Relaxed structures: P63mc CdBr2(0001) [4H polytype] on P-4m2 AlInAs2(112) [zincblende (110)]

11 cells of CdBr2(0001) on 3 of AlInAs2(112), with [5-4-10] along [20-1]; the film is strained by +1.1% and −4.8% in the plane and +2.3% along its normal. The learned potential PET-MAD placed the film on the substrate, for up to three pairs of terminations. DFT then relaxed up to 6 Å on each side of the interface, with the rest of the substrate held and the rest of the film rigid, and the same atoms of each slab alone.

The interface (33 Al, 66 As, 88 Br, 44 Cd and 33 In atoms), relaxed in r2SCAN+rVV10:
264
Lattice="5.8546 8.3105 0 -11.7091 8.3105 0 0 0 60.48" pbc="T T F"
As -1.545 1.824 6.801
As -7.4 10.134 6.801
As -1.545 10.134 6.801
As -7.604 6.201 6.975
As -1.749 6.201 6.975
As 4.106 6.201 6.975
In -0.42 4.046 7.563
Al -6.288 8.14 7.607
Al -0.433 8.14 7.607
Al 5.421 8.14 7.607
In -6.275 12.356 7.563
In -0.421 12.356 7.563
Al -2.927 6.101 9.132
Al 2.928 6.101 9.132
As -10.25 8.08 9.126
As -4.395 8.08 9.126
As 1.459 8.08 9.126
In -8.762 10.237 9.079
In -2.907 10.237 9.079
In 2.947 10.237 9.079
Al -2.927 14.411 9.132
As -4.373 4.103 9.319
As 1.482 4.103 9.319
As -4.373 12.414 9.319
As -7.334 6.022 11.166
As -1.48 6.022 11.166
As -7.334 14.332 11.166
As -1.504 2.053 11.335
Al -0.013 4.028 11.296
In -5.879 8.201 11.302
In -0.025 8.201 11.302
As -7.359 10.363 11.335
As -1.504 10.363 11.335
Al -5.868 12.339 11.296
Al -0.013 12.339 11.296
In -5.879 16.512 11.302
As -4.391 3.958 13.261
As 1.464 3.957 13.261
In -2.927 6.125 13.35
In 2.927 6.125 13.35
Al -8.782 10.28 13.35
Al -2.927 10.28 13.35
Al 2.927 10.28 13.35
As -4.391 12.268 13.261
In -2.927 14.435 13.35
As -10.245 8.292 13.439
As -4.391 8.292 13.439
As 1.464 8.292 13.439
As -1.464 1.895 15.338
As -7.318 10.206 15.338
As -1.464 10.206 15.338
In 0 4.063 15.427
Al -5.855 8.218 15.427
Al 0 8.218 15.427
In -5.855 12.373 15.427
In 0 12.373 15.427
Al -5.855 16.529 15.427
As -7.318 6.23 15.517
As -1.464 6.23 15.517
As -7.318 14.541 15.517
As -10.246 8.144 17.416
As -4.391 8.144 17.416
As 1.464 8.144 17.416
Al -2.927 6.156 17.505
Al 2.927 6.156 17.505
In -8.782 10.311 17.505
In -2.927 10.311 17.505
In 2.927 10.311 17.505
Al -2.927 14.466 17.505
As -4.391 4.168 17.594
As 1.464 4.168 17.594
As -4.391 12.478 17.594
As -7.318 6.081 19.494
As -1.464 6.081 19.494
As -7.318 14.392 19.494
Al 0 4.093 19.583
In -5.855 8.249 19.583
In 0 8.249 19.583
Al -5.855 12.404 19.583
Al 0 12.404 19.583
In -5.855 16.559 19.583
As -1.464 2.106 19.672
As -7.318 10.416 19.672
As -1.464 10.416 19.672
As -4.391 4.019 21.571
As 1.464 4.019 21.571
As -4.391 12.33 21.571
In -2.927 6.187 21.66
In 2.927 6.187 21.66
As -10.246 8.354 21.749
As -4.391 8.354 21.749
As 1.464 8.354 21.749
Al -8.782 10.342 21.66
Al -2.927 10.342 21.66
Al 2.927 10.342 21.66
In -2.927 14.497 21.66
As -1.502 1.943 23.676
In -0.018 4.101 23.713
Al -5.87 8.287 23.715
Al -0.011 8.284 23.714
As -7.365 10.258 23.684
As -1.505 10.256 23.677
In -5.874 12.412 23.714
In -0.026 12.418 23.707
Al -5.862 16.591 23.72
As -7.333 6.29 23.839
As -1.47 6.285 23.832
As 4.382 6.284 23.837
As -10.24 8.194 25.717
As -4.38 8.197 25.698
As 1.478 8.195 25.698
As -4.38 4.226 25.869
As 1.468 4.22 25.888
Al -2.916 6.215 25.857
Al 2.937 6.207 25.867
In -8.763 10.358 25.941
In -2.902 10.359 25.93
In 2.946 10.366 25.919
As -4.38 12.529 25.885
Al -2.916 14.519 25.874
Al -0.444 4.173 27.383
Al -6.28 12.471 27.392
Al -0.422 12.471 27.374
In -6.257 8.241 27.49
In -0.409 8.25 27.477
In 5.428 8.26 27.497
As -7.599 6.082 28.038
As -1.766 6.105 28.03
As 4.097 6.087 28.035
As -1.565 2.183 28.191
As -7.387 10.469 28.199
As -1.532 10.477 28.19
Br -4.756 6.181 31.245
Br -0.996 4.621 31.341
Br 2.134 6.949 31.285
Br -8.494 7.722 31.311
Br -1.551 8.412 31.317
Br -5.256 9.951 31.293
Br 1.613 10.708 31.256
Br -9.056 11.497 31.33
Br -2.104 12.24 31.334
Br -5.785 13.713 31.316
Br -0.456 0.843 31.355
Cd -3.327 4.421 32.855
Cd 3.598 5.201 32.882
Cd -7.037 5.957 32.882
Cd -0.123 6.682 32.932
Cd -3.849 8.193 32.893
Cd 3.054 8.962 32.878
Cd -7.575 9.738 32.879
Cd -0.656 10.473 32.887
Cd -4.372 11.976 32.941
Cd 0.415 2.906 32.982
Cd -4.896 15.743 32.965
Br -1.912 2.665 34.5
Br -5.594 4.199 34.477
Br 1.326 4.968 34.538
Br -2.433 6.434 34.493
Br 4.487 7.204 34.504
Br -6.135 7.973 34.483
Br 0.78 8.738 34.501
Br -9.841 9.482 34.546
Br -2.936 10.217 34.51
Br -6.675 11.745 34.496
Br -3.459 14.012 34.536
Br -0.386 0.985 37.681
Br -0.918 4.763 37.681
Br -4.644 6.274 37.681
Br 2.275 7.029 37.681
Br -8.369 7.785 37.681
Br -1.45 8.54 37.681
Br -5.176 10.052 37.681
Br 1.743 10.807 37.681
Br -8.902 11.562 37.681
Br -1.983 12.318 37.681
Br -5.708 13.829 37.681
Cd -1.817 2.738 39.289
Cd -5.543 4.249 39.289
Cd 1.376 5.005 39.289
Cd -2.35 6.516 39.289
Cd 4.569 7.271 39.289
Cd -6.075 8.027 39.289
Cd 0.844 8.782 39.289
Cd -9.801 9.537 39.289
Cd -2.882 10.293 39.289
Cd -6.607 11.804 39.289
Cd -3.414 14.071 39.289
Br 0.483 2.983 40.901
Br -3.243 4.494 40.901
Br 3.677 5.249 40.901
Br -6.968 6.005 40.901
Br -0.049 6.76 40.901
Br -3.775 8.271 40.901
Br 3.144 9.027 40.901
Br -7.5 9.782 40.901
Br -0.581 10.538 40.901
Br -4.307 12.049 40.901
Br -4.839 15.826 40.901
Br -0.416 0.957 44.137
Br -0.948 4.734 44.137
Br -4.674 6.245 44.137
Br 2.245 7.001 44.137
Br -8.399 7.756 44.137
Br -1.48 8.512 44.137
Br -5.206 10.023 44.137
Br 1.713 10.778 44.137
Br -8.932 11.534 44.137
Br -2.013 12.289 44.137
Br -5.738 13.8 44.137
Cd 0.483 2.981 45.743
Cd -3.243 4.492 45.743
Cd 3.677 5.248 45.743
Cd -6.968 6.003 45.743
Cd -0.049 6.759 45.743
Cd -3.775 8.27 45.743
Cd 3.144 9.025 45.743
Cd -7.5 9.781 45.743
Cd -0.581 10.536 45.743
Cd -4.307 12.047 45.743
Cd -4.839 15.825 45.743
Br -1.817 2.738 47.352
Br -5.543 4.249 47.352
Br 1.377 5.004 47.352
Br -2.349 6.515 47.352
Br 4.57 7.271 47.352
Br -6.075 8.026 47.352
Br 0.844 8.782 47.352
Br -9.8 9.537 47.352
Br -2.881 10.293 47.352
Br -6.607 11.804 47.352
Br -3.413 14.07 47.352
Br -0.325 1.023 50.509
Br -0.858 4.8 50.509
Br -4.583 6.311 50.509
Br 2.336 7.067 50.509
Br -8.309 7.822 50.509
Br -1.39 8.578 50.509
Br -5.115 10.089 50.509
Br 1.804 10.844 50.509
Br -8.841 11.6 50.509
Br -1.922 12.355 50.509
Br -5.648 13.866 50.509
Cd -1.762 2.772 52.107
Cd -5.487 4.283 52.107
Cd 1.432 5.038 52.107
Cd -2.294 6.549 52.107
Cd 4.625 7.305 52.107
Cd -6.019 8.06 52.107
Cd 0.9 8.816 52.107
Cd -9.745 9.571 52.107
Cd -2.826 10.327 52.107
Cd -6.552 11.838 52.107
Cd -3.358 14.104 52.107
Br 0.531 3.01 53.711
Br -3.194 4.521 53.711
Br -6.92 6.033 53.711
Br -0.001 6.788 53.711
Br -3.727 8.299 53.711
Br 3.192 9.055 53.711
Br -7.452 9.81 53.711
Br -0.533 10.566 53.711
Br -4.259 12.076 53.711
Br -7.984 13.588 53.711
Br -4.791 15.854 53.711

The strained slab of P63mc CdBr2(0001) [4H polytype] alone (88 Br and 44 Cd atoms), relaxed in r2SCAN+rVV10:
132
Lattice="5.8546 8.3105 0 -11.7091 8.3105 0 0 0 35.84" pbc="T T F"
Br -0.487 0.884 6.715
Br -1.02 4.662 6.715
Br -4.745 6.173 6.715
Br 2.174 6.928 6.715
Br -8.471 7.684 6.715
Br -1.552 8.439 6.715
Br -5.277 9.95 6.715
Br 1.642 10.706 6.715
Br -9.003 11.461 6.715
Br -2.084 12.217 6.715
Br -5.81 13.728 6.715
Cd 0.413 2.912 8.316
Cd -3.312 4.423 8.316
Cd 3.607 5.179 8.316
Cd -7.038 5.934 8.316
Cd -0.119 6.69 8.316
Cd -3.845 8.201 8.316
Cd 3.075 8.956 8.316
Cd -7.57 9.712 8.316
Cd -0.651 10.467 8.316
Cd -4.377 11.978 8.316
Cd -4.909 15.756 8.316
Br -1.88 2.672 9.914
Br -5.605 4.183 9.914
Br 1.314 4.939 9.914
Br -2.412 6.45 9.914
Br 4.507 7.205 9.914
Br -6.138 7.961 9.914
Br 0.781 8.716 9.914
Br -9.863 9.472 9.914
Br -2.944 10.227 9.914
Br -6.67 11.738 9.914
Br -3.477 14.005 9.914
Br -0.389 0.961 13.095
Br -0.921 4.739 13.095
Br -4.647 6.25 13.095
Br 2.272 7.005 13.095
Br -8.373 7.761 13.095
Br -1.454 8.516 13.095
Br -5.179 10.027 13.095
Br 1.74 10.783 13.095
Br -8.905 11.538 13.095
Br -1.986 12.294 13.095
Br -5.712 13.805 13.095
Cd -1.821 2.714 14.704
Cd -5.546 4.225 14.704
Cd 1.373 4.98 14.704
Cd -2.353 6.491 14.704
Cd 4.566 7.247 14.704
Cd -6.078 8.002 14.704
Cd 0.841 8.758 14.704
Cd -9.804 9.513 14.704
Cd -2.885 10.269 14.704
Cd -6.611 11.78 14.704
Cd -3.417 14.046 14.704
Br 0.48 2.958 16.316
Br -3.246 4.47 16.316
Br 3.673 5.225 16.316
Br -6.971 5.981 16.316
Br -0.052 6.736 16.316
Br -3.778 8.247 16.316
Br 3.141 9.002 16.316
Br -7.504 9.758 16.316
Br -0.585 10.514 16.316
Br -4.31 12.024 16.316
Br -4.843 15.802 16.316
Br -0.419 0.933 19.551
Br -0.951 4.71 19.551
Br -4.677 6.221 19.551
Br 2.242 6.977 19.551
Br -8.403 7.732 19.551
Br -1.484 8.488 19.551
Br -5.209 9.999 19.551
Br 1.71 10.754 19.551
Br -8.935 11.51 19.551
Br -2.016 12.265 19.551
Br -5.741 13.776 19.551
Cd 0.48 2.957 21.157
Cd -3.246 4.468 21.157
Cd 3.673 5.223 21.157
Cd -6.971 5.979 21.157
Cd -0.052 6.734 21.157
Cd -3.778 8.245 21.157
Cd 3.141 9.001 21.157
Cd -7.504 9.757 21.157
Cd -0.585 10.512 21.157
Cd -4.31 12.023 21.157
Cd -4.843 15.8 21.157
Br -1.82 2.714 22.766
Br -5.546 4.225 22.766
Br 1.373 4.98 22.766
Br -2.352 6.491 22.766
Br 4.567 7.247 22.766
Br -6.078 8.002 22.766
Br 0.841 8.758 22.766
Br -9.803 9.513 22.766
Br -2.885 10.269 22.766
Br -6.61 11.78 22.766
Br -3.417 14.046 22.766
Br -0.328 0.999 25.923
Br -0.861 4.776 25.923
Br -4.586 6.287 25.923
Br 2.333 7.043 25.923
Br -8.312 7.798 25.923
Br -1.393 8.554 25.923
Br -5.119 10.065 25.923
Br 1.8 10.82 25.923
Br -8.844 11.576 25.923
Br -1.925 12.331 25.923
Br -5.651 13.842 25.923
Cd -1.765 2.748 27.522
Cd -5.49 4.259 27.522
Cd 1.429 5.014 27.522
Cd -2.297 6.525 27.522
Cd 4.622 7.281 27.522
Cd -6.023 8.036 27.522
Cd 0.896 8.792 27.522
Cd -9.748 9.547 27.522
Cd -2.829 10.303 27.522
Cd -6.555 11.814 27.522
Cd -3.361 14.08 27.522
Br 0.528 2.986 29.125
Br -3.198 4.497 29.125
Br -6.923 6.008 29.125
Br -0.004 6.764 29.125
Br -3.73 8.275 29.125
Br 3.189 9.03 29.125
Br -7.456 9.786 29.125
Br -0.536 10.541 29.125
Br -4.262 12.052 29.125
Br -7.988 13.563 29.125
Br -4.794 15.83 29.125
